Relaxed point defects in Ag2ZnSnS4 (I-4)

Each is one defect in a periodic cell, named by the atoms that it adds and removes. Nearby atoms may have rearranged, and its site needn't be the most stable one. Unless it was free, the lattice is the bulk crystal's, which may come from another functional.

Zn in place of one Sn atom (Ag12S24Sn5Zn7, charge -2), relaxed in r2SCAN+rVV10:
48
Lattice="2.8968 -8.6904 -5.3918 2.8968 8.6904 -5.3918 8.6904 -2.8968 5.3918" pbc="T T T"
Ag 5.788 0.002 -10.73
Ag 5.852 -2.851 -8.014
Zn 8.631 -0.069 -8.033
Ag 5.751 2.863 -8.008
S 4.302 -4.486 -6.791
S 7.227 -1.24 -6.734
S 4.371 1.243 -6.737
Sn 5.796 -5.791 -5.403
Ag 8.608 -2.843 -5.442
Zn 5.804 0.002 -5.4
Sn 11.559 0 -5.386
Ag 2.965 2.818 -5.437
Sn 5.791 5.77 -5.398
Ag 2.956 -2.838 -5.317
Ag 8.64 2.821 -5.31
S 4.563 -1.432 -4.06
S 4.506 -7.259 -3.989
S 7.083 -4.318 -3.99
S 12.877 -4.334 -3.977
S 10.28 -1.506 -4.012
S 7.039 1.422 -4.042
S 4.486 4.311 -3.994
Ag 2.95 -0.067 -2.758
Ag 8.653 0.031 -2.766
Zn 5.859 2.846 -2.763
Ag 8.692 -5.78 -2.685
Zn 5.718 -2.845 -2.75
Zn 11.591 2.873 -2.698
Ag 8.67 5.78 -2.693
Zn 11.649 -2.823 -2.643
S 10.163 -9.992 -1.385
S 7.215 -7.391 -1.414
S 4.395 -4.21 -1.378
S 10.179 -4.194 -1.396
S 1.404 -1.594 -1.383
S 7.223 -1.612 -1.406
S 4.363 1.607 -1.416
S 10.181 1.572 -1.372
S 7.183 4.204 -1.368
Sn 8.693 -2.904 -0.01
Ag 5.794 0.002 -0.037
Sn 8.698 2.908 -0.016
S 10.005 -7.21 1.366
S 7.386 -4.396 1.382
S 4.197 -1.409 1.367
S 9.99 -1.429 1.401
S 7.387 1.415 1.373
Zn 8.691 0 2.686

Sn in place of one S atom (Ag12S23Sn7Zn6, charge -2), loosely relaxed in r2SCAN+rVV10:
48
Lattice="2.8968 -8.6904 -5.3918 2.8968 8.6904 -5.3918 8.6904 -2.8968 5.3918" pbc="T T T"
Ag 5.957 -2.748 -8.158
Zn 8.733 -0.153 -8.105
Ag 5.39 2.953 -7.988
S 4.427 -4.378 -6.963
S 7.378 -1.423 -6.588
S 4.192 1.206 -6.558
Sn 5.65 -5.893 -5.394
Ag 3.022 -2.95 -5.45
Sn 5.85 -0.058 -5.338
Ag 2.916 3.049 -5.314
Ag 8.908 -2.941 -5.214
S 7.142 -4.338 -4.132
S 4.594 4.423 -4.074
S 12.851 -4.328 -3.996
S 4.505 -1.512 -3.953
S 7.147 1.491 -4.002
S 10.392 -1.423 -3.912
Sn 4.085 -7.43 -3.812
Zn 5.825 -3.048 -2.779
Zn 5.818 2.959 -2.769
Ag 8.576 -5.834 -2.691
Ag 2.953 0.091 -2.7
Zn 11.587 -2.935 -2.632
Ag 8.684 -0.016 -2.649
Ag 8.868 5.77 -2.495
S 4.313 -4.328 -1.544
S 4.436 1.696 -1.47
S 10.246 -9.874 -1.421
S 7.149 -7.453 -1.396
S 10.127 -4.264 -1.39
S 7.153 -1.639 -1.429
S 1.442 -1.512 -1.444
S 10.163 1.641 -1.383
S 7.251 4.214 -1.416
Ag 11.377 5.648 -0.222
Ag 5.773 -5.791 -0.115
Sn 3.068 -2.797 -0.091
Ag 5.658 0.001 -0.08
Sn 8.754 -8.588 0.018
Sn 8.675 -2.889 -0.036
Sn 8.627 2.865 0.04
S 7.322 -4.362 1.317
S 9.982 -1.399 1.336
S 9.965 -6.995 1.398
S 7.299 1.362 1.364
S 4.392 -1.501 1.502
Zn 8.754 0.097 2.648
Zn 8.636 -5.667 2.716

Sn in place of one Ag atom (Ag11S24Sn7Zn6, charge +3), relaxed in r2SCAN+rVV10:
48
Lattice="2.8968 -8.6904 -5.3918 2.8968 8.6904 -5.3918 8.6904 -2.8968 5.3918" pbc="T T T"
Ag 5.774 -2.919 -8.053
Zn 8.697 -0.127 -7.98
S 4.252 -4.464 -6.79
S 4.368 1.321 -6.797
S 7.244 -1.361 -6.73
Sn 5.827 -5.733 -5.509
Sn 5.792 0.003 -5.359
Ag 2.929 2.841 -5.377
Ag 8.607 -2.998 -5.317
Sn 11.496 0.024 -5.29
Sn 5.851 5.753 -5.279
S 4.433 -7.329 -4.033
S 12.939 -4.266 -4.044
S 4.461 -1.483 -4.007
S 10.228 -1.538 -4.011
S 7.118 1.494 -4.012
S 4.45 4.313 -3.986
S 7.01 -4.386 -3.929
Ag 8.679 -5.782 -2.671
Ag 2.904 -5.742 -2.672
Zn 5.776 -2.841 -2.69
Ag 2.951 0.006 -2.695
Ag 8.69 0.007 -2.7
Zn 5.798 2.887 -2.725
Ag 8.662 5.779 -2.722
Zn 11.565 -2.8 -2.621
S 10.22 -10.033 -1.371
S 7.226 -7.414 -1.421
S 4.345 -4.157 -1.403
S 10.199 -4.217 -1.436
S 7.215 -1.567 -1.408
S 1.37 -1.539 -1.369
S 4.406 1.573 -1.386
S 10.235 1.554 -1.405
S 7.188 4.223 -1.392
Sn 8.704 -2.897 -0.07
Sn 8.666 2.825 -0.137
Ag 5.781 -5.796 -0.025
Ag 11.565 -5.762 0.024
Ag 5.878 0.034 0.023
S 7.355 -4.346 1.325
S 9.998 -7.196 1.394
S 10.032 -1.474 1.364
S 4.239 -1.359 1.387
S 7.429 1.47 1.42
Zn 8.585 -5.796 2.59
Zn 8.807 0.015 2.567
Sn 8.686 -2.897 5.382

Sn in place of one Ag atom (Ag11S24Sn7Zn6, charge +1), loosely relaxed in r2SCAN+rVV10:
48
Lattice="2.8968 -8.6904 -5.3918 2.8968 8.6904 -5.3918 8.6904 -2.8968 5.3918" pbc="T T T"
Ag 5.852 -2.912 -8.137
Ag 5.761 2.892 -8.106
S 4.322 -4.455 -6.795
S 7.259 -1.282 -6.837
S 4.318 1.295 -6.809
Sn 5.872 -5.699 -5.434
Ag 2.914 -2.879 -5.38
Ag 8.702 -2.836 -5.442
Sn 5.794 -0.005 -5.402
Sn 11.518 0.072 -5.377
Sn 5.884 5.697 -5.391
Ag 8.704 2.913 -5.329
S 4.604 -7.173 -3.967
S 7.159 -4.25 -4.018
S 4.492 -1.472 -4
S 10.267 -1.468 -4.011
S 7.105 1.463 -4.007
S 4.49 4.273 -4.041
S 12.721 -4.444 -3.877
Zn 5.846 -8.702 -2.683
Ag 8.695 -5.77 -2.7
Zn 5.801 -2.894 -2.714
Ag 8.681 0.002 -2.668
Ag 2.925 0.051 -2.686
Zn 11.565 2.841 -2.699
Zn 5.792 2.874 -2.729
Zn 11.502 -2.864 -2.636
Ag 8.678 5.777 -2.636
S 10.077 -9.859 -1.469
S 1.565 -1.714 -1.489
S 7.18 -7.325 -1.396
S 4.434 -4.268 -1.422
S 7.202 -1.599 -1.391
S 4.398 1.599 -1.385
S 10.171 1.574 -1.352
S 7.175 4.196 -1.408
S 10.138 -4.204 -1.346
Sn 8.654 -2.899 0.021
Ag 5.758 -0.055 -0.014
Ag 11.578 -0.065 0.008
Sn 8.594 2.83 -0.032
Sn 11.566 5.753 -0.007
S 10.002 -7.205 1.377
S 4.204 -1.453 1.396
S 9.979 -1.434 1.416
S 7.313 1.371 1.377
S 7.388 -4.373 1.458
Zn 8.727 0.063 2.644

Sn in place of one Zn atom (Ag12S24Sn7Zn5, charge +2), loosely relaxed in r2SCAN+rVV10:
48
Lattice="2.8968 -8.6904 -5.3918 2.8968 8.6904 -5.3918 8.6904 -2.8968 5.3918" pbc="T T T"
Ag 5.76 -2.856 -8.03
S 4.293 -4.478 -6.812
S 7.291 -1.307 -6.794
S 4.315 1.318 -6.808
Sn 5.718 -0.08 -5.462
Ag 14.466 -2.874 -5.371
Sn 5.711 -5.726 -5.342
Ag 8.657 -2.852 -5.334
S 7.16 1.422 -4.066
S 4.44 4.346 -4.064
S 4.477 -7.283 -4.006
S 7.128 -4.332 -3.998
S 12.898 -4.297 -4.001
S 4.489 -1.502 -3.98
S 10.292 -1.484 -4.021
Zn 5.793 -8.661 -2.697
Ag 2.891 -5.789 -2.713
Zn 5.828 -2.912 -2.699
Zn 11.566 -2.893 -2.698
Ag 2.826 -0.064 -2.749
Sn 5.799 2.876 -2.696
Ag 8.704 -5.792 -2.645
Ag 8.754 -0.058 -2.636
S 10.171 -9.995 -1.382
S 7.205 -7.383 -1.396
S 4.389 -4.222 -1.408
S 10.181 -4.198 -1.385
S 1.378 -1.581 -1.372
S 7.207 -1.59 -1.396
S 10.181 1.599 -1.414
S 4.323 1.525 -1.34
S 7.256 4.256 -1.342
Sn 2.963 -2.829 -0.085
Sn 8.696 -8.676 -0.01
Ag 5.858 -5.759 -0.027
Ag 11.577 -5.794 0.015
Sn 8.696 -2.898 -0.012
Ag 11.543 -0.045 -0.047
Ag 5.831 -0.06 0.059
Sn 8.762 2.83 0.066
S 9.999 -7.21 1.391
S 7.39 -4.366 1.394
S 4.19 -1.418 1.414
S 9.993 -1.412 1.387
S 7.367 1.416 1.402
Zn 8.703 -5.786 2.661
Ag 5.84 -2.847 2.657
Zn 8.672 -0.026 2.688
